Relaxed structures from a DFT study of these cases:
- H in place of one Si atom in the top plane of the Si-terminated C54-TiSi2(111) surface; axes a < b < c, H sits at the side of the vacancy
- H in place of one Si atom 0.6 Å below the Si-terminated C54-TiSi2(111) surface; axes a < b < c, H sits at the side of the vacancy
- H in place of one Si atom 3.1 Å below the Si-terminated C54-TiSi2(111) surface; axes a < b < c, H sits at the side of the vacancy
- H in place of one Si atom 4.4 Å below the Si-terminated C54-TiSi2(111) surface; axes a < b < c, H sits at the side of the vacancy

They can include metastable forms, forms that only their symmetry keeps from distorting, and reference structures, such as a clean host or a free molecule. Many lattices were held, and may come from another functional. Learned potentials proposed many of the starting structures, and made any amorphous part.

A slab (1 H, 35 Si and 18 Ti atoms), relaxed in rev-vdW-DF2 with the first 15 atoms held:
54
Lattice="7.6399 0 0 -3.5942 8.9087 0 0 0 24.4" pbc="T T F"
Si 1.923 2.756 5.5
Si -1.822 5.725 5.5
Si 2.073 8.695 5.5
Si 4.988 2.775 6.434
Si 1.243 5.744 6.434
Si -2.502 8.714 6.434
Ti 3.425 0.784 6.756
Ti -0.319 3.754 6.756
Ti 3.576 6.724 6.756
Ti 6.49 0.804 7.689
Ti 2.746 3.773 7.689
Ti -0.999 6.743 7.689
Si 1.183 1.783 8.011
Si 5.079 4.752 8.011
Si 1.334 7.722 8.011
Si 4.257 1.819 8.929
Si 0.51 4.801 8.928
Si 4.411 7.765 8.93
Si -1.112 2.862 9.206
Si 2.788 5.829 9.212
Si -0.956 8.793 9.227
Si 1.95 2.845 10.142
Si 2.101 8.793 10.14
Si -1.816 5.853 10.152
Ti 0.389 0.866 10.498
Ti 4.278 3.827 10.495
Ti 0.534 6.808 10.506
Ti 3.439 0.887 11.441
Ti -0.312 3.885 11.404
Ti 3.589 6.858 11.42
Si 5.784 1.842 11.709
Si 2.042 4.806 11.703
Si -1.707 7.817 11.804
Si 1.241 1.897 12.7
Si 5.119 4.869 12.677
Si 1.389 7.866 12.706
Si 3.515 2.937 12.951
Si -0.261 5.896 12.99
Si 3.671 8.881 12.995
Si -1.038 2.965 13.716
Si 2.799 5.932 13.707
Si -0.893 8.851 14.033
Ti 5.06 1.005 14.316
Ti 1.275 3.948 14.325
Ti -2.522 6.858 14.313
Ti 4.356 3.944 15.109
Ti 0.644 6.939 15.104
Ti 0.489 1.045 15.155
Si 2.786 1.979 15.442
Si -0.99 5.103 15.504
Si 2.949 8.056 15.507
Si 2.766 5.69 16.048
Si 6.506 2.747 16.074
H 1.883 1.211 16.556

A slab (1 H, 35 Si and 18 Ti atoms), relaxed in rev-vdW-DF2 with the first 15 atoms held:
54
Lattice="7.6399 0 0 -3.5942 8.9087 0 0 0 24.4" pbc="T T F"
Si 1.923 2.756 5.5
Si -1.822 5.725 5.5
Si 2.073 8.695 5.5
Si 4.988 2.775 6.434
Si 1.243 5.744 6.434
Si -2.502 8.714 6.434
Ti 3.425 0.784 6.756
Ti -0.319 3.754 6.756
Ti 3.576 6.724 6.756
Ti 6.49 0.804 7.689
Ti 2.746 3.773 7.689
Ti -0.999 6.743 7.689
Si 1.183 1.783 8.011
Si 5.079 4.752 8.011
Si 1.334 7.722 8.011
Si 4.257 1.822 8.93
Si 0.51 4.802 8.929
Si 4.408 7.766 8.93
Si -1.109 2.857 9.21
Si 2.791 5.828 9.215
Si -0.956 8.791 9.218
Si 1.945 2.851 10.144
Si 2.101 8.792 10.139
Si -1.812 5.843 10.159
Ti 0.393 0.865 10.501
Ti 4.281 3.831 10.503
Ti 0.532 6.808 10.501
Ti 3.436 0.896 11.415
Ti -0.317 3.878 11.414
Ti 3.586 6.846 11.425
Si 5.777 1.839 11.711
Si 2.035 4.809 11.715
Si -1.709 7.815 11.774
Si 1.229 1.893 12.713
Si 5.127 4.862 12.713
Si 1.385 7.86 12.697
Si 3.495 2.917 12.978
Si -0.247 5.883 12.985
Si 3.664 8.872 12.989
Si -1.038 2.958 13.725
Si 2.823 5.922 13.744
Si -0.857 8.86 13.936
Ti 5.047 1.002 14.293
Ti 1.259 3.95 14.35
Ti -2.505 6.921 14.37
Ti 0.582 6.921 15.105
Ti 0.485 0.923 15.158
Ti 4.335 3.945 15.151
Si 2.806 1.963 15.383
Si -0.987 5.04 15.5
Si 2.834 8.011 15.476
H -2.098 8.263 15.665
Si 6.504 2.685 16.069
Si 2.704 5.676 16.1

A slab (1 H, 35 Si and 18 Ti atoms), relaxed in rev-vdW-DF2 with the first 15 atoms held:
54
Lattice="7.6399 0 0 -3.5942 8.9087 0 0 0 24.4" pbc="T T F"
Si 1.923 2.756 5.5
Si -1.822 5.725 5.5
Si 2.073 8.695 5.5
Si 4.988 2.775 6.434
Si 1.243 5.744 6.434
Si -2.502 8.714 6.434
Ti 3.425 0.784 6.756
Ti -0.319 3.754 6.756
Ti 3.576 6.724 6.756
Ti 6.49 0.804 7.689
Ti 2.746 3.773 7.689
Ti -0.999 6.743 7.689
Si 1.183 1.783 8.011
Si 5.079 4.752 8.011
Si 1.334 7.722 8.011
Si 4.26 1.827 8.926
Si 0.512 4.799 8.93
Si 4.41 7.767 8.927
Si -1.1 2.856 9.215
Si 2.789 5.83 9.212
Si -0.954 8.798 9.214
Si 1.94 2.852 10.141
Si -1.795 5.832 10.14
Si 2.096 8.8 10.134
Ti 0.385 0.852 10.521
Ti 4.28 3.835 10.501
Ti 0.542 6.808 10.508
Ti 3.437 0.913 11.414
Ti -0.31 3.887 11.421
Ti 3.594 6.847 11.418
Si 5.782 1.839 11.707
Si 2.038 4.819 11.73
Si -1.701 7.782 11.735
Si 1.22 1.909 12.703
Si 5.136 4.892 12.691
Si 1.392 7.873 12.689
Si 3.494 2.952 12.977
Si -0.206 5.916 13.028
Si 3.658 8.833 13.061
Si -1.068 2.946 13.723
Si 2.822 5.942 13.745
Si 2.699 0.001 13.755
Ti 5.02 0.98 14.329
Ti -2.454 6.894 14.318
Ti 1.274 3.912 14.367
Ti 0.478 1.026 15.139
Ti 4.394 4.013 15.128
Ti 0.78 7.086 15.168
Si 2.79 2.081 15.477
Si -0.89 5.159 15.484
H 1.91 8.591 15.574
Si 2.842 5.805 16.041
Si -1.049 2.836 16.09
Si -1.093 8.612 16.109

A slab (1 H, 35 Si and 18 Ti atoms), relaxed in rev-vdW-DF2 with the first 15 atoms held:
54
Lattice="7.6399 0 0 -3.5942 8.9087 0 0 0 24.4" pbc="T T F"
Si 1.923 2.756 5.5
Si -1.822 5.725 5.5
Si 2.073 8.695 5.5
Si 4.988 2.775 6.434
Si 1.243 5.744 6.434
Si -2.502 8.714 6.434
Ti 3.425 0.784 6.756
Ti -0.319 3.754 6.756
Ti 3.576 6.724 6.756
Ti 6.49 0.804 7.689
Ti 2.746 3.773 7.689
Ti -0.999 6.743 7.689
Si 1.183 1.783 8.011
Si 5.079 4.752 8.011
Si 1.334 7.722 8.011
Si 4.26 1.828 8.924
Si 0.513 4.8 8.931
Si 4.411 7.768 8.927
Si -1.101 2.858 9.213
Si 2.789 5.83 9.211
Si -0.952 8.8 9.213
Si 1.94 2.854 10.141
Si -1.793 5.83 10.138
Si 2.098 8.799 10.136
Ti 0.387 0.856 10.518
Ti 4.279 3.834 10.5
Ti 0.545 6.809 10.513
Ti 3.437 0.909 11.414
Ti -0.309 3.883 11.421
Ti 3.595 6.841 11.414
Si 5.779 1.843 11.704
Si 2.039 4.817 11.737
Si -1.701 7.78 11.733
Si 1.219 1.909 12.705
Si 5.131 4.892 12.691
Si 1.396 7.872 12.711
Si 3.491 2.951 12.974
Si -0.21 5.914 13.021
Si 3.672 8.843 13.01
Si -1.06 2.951 13.726
Si 2.82 5.946 13.748
Si -0.872 8.902 13.758
Ti 5.039 1.011 14.325
Ti 1.273 3.918 14.348
Ti -2.453 6.898 14.31
Ti 4.381 3.996 15.126
Ti 0.368 0.96 15.155
Ti 0.762 7.023 15.168
H 6.195 0.111 15.502
Si 2.765 2.053 15.454
Si -0.91 5.162 15.482
Si 2.843 5.796 16.044
Si -1.046 2.86 16.097
Si -1.084 8.6 16.099

A slab (1 H, 35 Si and 18 Ti atoms), relaxed in rev-vdW-DF2 with the first 15 atoms held:
54
Lattice="7.6399 0 0 -3.5942 8.9087 0 0 0 24.4" pbc="T T F"
Si 1.923 2.756 5.5
Si -1.822 5.725 5.5
Si 2.073 8.695 5.5
Si 4.988 2.775 6.434
Si 1.243 5.744 6.434
Si -2.502 8.714 6.434
Ti 3.425 0.784 6.756
Ti -0.319 3.754 6.756
Ti 3.576 6.724 6.756
Ti 6.49 0.804 7.689
Ti 2.746 3.773 7.689
Ti -0.999 6.743 7.689
Si 1.183 1.783 8.011
Si 5.079 4.752 8.011
Si 1.334 7.722 8.011
Si 4.258 1.83 8.92
Si 0.516 4.803 8.923
Si 4.413 7.764 8.923
Si -1.106 2.86 9.21
Si 2.802 5.834 9.216
Si -0.953 8.796 9.218
Si 1.957 2.84 10.147
Si -1.802 5.83 10.14
Si 2.087 8.809 10.144
Ti 0.385 0.856 10.494
Ti 4.286 3.836 10.507
Ti 0.54 6.809 10.5
Ti 3.437 0.902 11.434
Ti -0.309 3.861 11.42
Ti 3.582 6.894 11.432
Si 5.774 1.828 11.724
Si 2.011 4.839 11.653
Si -1.695 7.744 11.734
H 4.009 8.67 11.938
Si 1.212 1.899 12.735
Si 5.188 4.851 12.689
Si 1.278 7.901 12.686
Si 3.464 2.947 12.983
Si -0.193 5.895 13.008
Si 2.522 0.019 13.714
Si -1.01 2.826 13.739
Si 2.948 5.725 13.679
Ti 4.867 1.041 14.353
Ti 1.266 3.944 14.366
Ti -2.398 6.809 14.396
Si 2.983 8.049 14.453
Ti 0.474 1.021 15.146
Ti 4.38 4.008 15.124
Ti 0.63 6.918 15.163
Si 2.736 2.164 15.54
Si -0.923 5.02 15.537
Si 2.835 5.934 16.025
Si 6.441 2.692 16.101
Si -0.933 8.718 16.062

A slab (1 H, 35 Si and 18 Ti atoms), relaxed in rev-vdW-DF2 with the first 15 atoms held:
54
Lattice="7.6399 0 0 -3.5942 8.9087 0 0 0 24.4" pbc="T T F"
Si 1.923 2.756 5.5
Si -1.822 5.725 5.5
Si 2.073 8.695 5.5
Si 4.988 2.775 6.434
Si 1.243 5.744 6.434
Si -2.502 8.714 6.434
Ti 3.425 0.784 6.756
Ti -0.319 3.754 6.756
Ti 3.576 6.724 6.756
Ti 6.49 0.804 7.689
Ti 2.746 3.773 7.689
Ti -0.999 6.743 7.689
Si 1.183 1.783 8.011
Si 5.079 4.752 8.011
Si 1.334 7.722 8.011
Si 4.256 1.832 8.921
Si 0.508 4.795 8.928
Si 4.408 7.766 8.922
Si -1.112 2.846 9.224
Si 2.788 5.825 9.205
Si -0.952 8.79 9.221
Si 1.953 2.856 10.141
Si -1.812 5.831 10.154
Si 2.121 8.778 10.196
Ti 0.401 0.87 10.484
Ti 4.292 3.832 10.515
Ti 0.512 6.811 10.496
Ti 3.439 0.914 11.418
Ti -0.32 3.858 11.423
Ti 3.569 6.841 11.393
Si 2.019 4.814 11.706
Si -1.778 7.819 11.742
Si 5.814 1.766 11.769
Si 1.246 1.915 12.731
Si 5.154 4.88 12.714
Si 1.401 7.877 12.69
Si 3.497 2.949 12.994
Si -0.23 5.941 12.963
Si -1 2.85 13.734
Si 2.84 5.971 13.694
Si -0.959 8.905 13.72
H 4.001 8.384 14.109
Ti 4.938 1.002 14.4
Ti 1.284 4 14.354
Ti -2.459 6.901 14.376
Ti 0.495 1.017 15.089
Ti 4.403 3.997 15.139
Ti 0.641 6.989 15.105
Si 2.77 2.153 15.487
Si -0.926 5.089 15.485
Si 2.927 8.142 15.548
Si -1.093 2.766 16.09
Si 2.832 5.811 16.052
Si -0.948 8.721 16.08

A slab (1 H, 35 Si and 18 Ti atoms), relaxed in rev-vdW-DF2 with the first 15 atoms held:
54
Lattice="7.6399 0 0 -3.5942 8.9087 0 0 0 24.4" pbc="T T F"
Si 1.923 2.756 5.5
Si -1.822 5.725 5.5
Si 2.073 8.695 5.5
Si 4.988 2.775 6.434
Si 1.243 5.744 6.434
Si -2.502 8.714 6.434
Ti 3.425 0.784 6.756
Ti -0.319 3.754 6.756
Ti 3.576 6.724 6.756
Ti 6.49 0.804 7.689
Ti 2.746 3.773 7.689
Ti -0.999 6.743 7.689
Si 1.183 1.783 8.011
Si 5.079 4.752 8.011
Si 1.334 7.722 8.011
Si 4.24 1.831 8.926
Si 4.392 7.746 8.933
Si 0.53 4.765 8.982
Si -1.108 2.838 9.2
Si 2.749 5.823 9.221
Si -0.974 8.81 9.207
Si -1.796 5.828 10.129
Si 2.089 8.792 10.142
Si 1.905 2.892 10.163
Ti 0.379 0.845 10.5
Ti 4.282 3.843 10.495
Ti 0.505 6.836 10.475
H 2.923 5.094 11.016
Ti 3.425 0.899 11.425
Ti -0.33 3.858 11.396
Ti 3.599 6.821 11.408
Si 5.769 1.836 11.712
Si -1.72 7.772 11.719
Si 1.222 1.977 12.67
Si 5.164 4.884 12.692
Si 1.414 7.804 12.689
Si 3.441 2.995 12.953
Si -0.07 5.826 12.962
Si 3.668 8.871 12.971
Si 2.767 5.697 13.558
Si -1.072 2.94 13.739
Si -0.924 8.862 13.752
Ti 4.992 0.964 14.316
Ti -2.521 6.883 14.336
Ti 1.24 3.872 14.49
Ti 0.456 1.021 15.137
Ti 4.35 3.951 15.128
Ti 0.588 6.956 15.152
Si -0.999 5.052 15.439
Si 2.905 8.035 15.4
Si 2.789 2.029 15.458
Si 2.785 5.747 15.966
Si 6.471 2.715 16.102
Si -1.061 8.619 16.113

A slab (1 H, 35 Si and 18 Ti atoms), relaxed in rev-vdW-DF2 with the first 15 atoms held:
54
Lattice="7.6399 0 0 -3.5942 8.9087 0 0 0 24.4" pbc="T T F"
Si 1.923 2.756 5.5
Si -1.822 5.725 5.5
Si 2.073 8.695 5.5
Si 4.988 2.775 6.434
Si 1.243 5.744 6.434
Si -2.502 8.714 6.434
Ti 3.425 0.784 6.756
Ti -0.319 3.754 6.756
Ti 3.576 6.724 6.756
Ti 6.49 0.804 7.689
Ti 2.746 3.773 7.689
Ti -0.999 6.743 7.689
Si 1.183 1.783 8.011
Si 5.079 4.752 8.011
Si 1.334 7.722 8.011
Si 4.246 1.824 8.928
Si 0.528 4.787 8.911
Si 4.391 7.762 8.924
Si -1.102 2.858 9.214
Si -0.967 8.801 9.22
Si 2.778 5.792 9.277
Si -1.802 5.842 10.129
Si 2.087 8.795 10.14
Si 1.926 2.887 10.159
Ti 0.381 0.855 10.509
Ti 4.305 3.83 10.475
Ti 0.532 6.789 10.498
Ti 3.434 0.93 11.43
Ti -0.286 3.927 11.401
H 1.098 5.228 11.374
Ti 3.612 6.871 11.418
Si 5.788 1.852 11.724
Si -1.699 7.792 11.722
Si 1.221 1.983 12.686
Si 5.116 4.916 12.658
Si 1.418 7.821 12.703
Si 3.411 3.064 12.929
Si -0.186 5.872 13.033
Si 3.675 8.876 12.99
Si 2.789 5.655 13.5
Si -1.07 2.972 13.743
Si -0.92 8.889 13.765
Ti 5.007 0.98 14.311
Ti -2.527 6.889 14.348
Ti 1.243 3.888 14.514
Ti 0.473 1.04 15.15
Ti 4.377 3.956 15.13
Ti 0.609 6.973 15.162
Si 2.809 2.038 15.449
Si 2.922 8.072 15.442
Si -0.996 5.083 15.485
Si 2.819 5.769 15.914
Si 6.508 2.735 16.106
Si -1.048 8.624 16.129
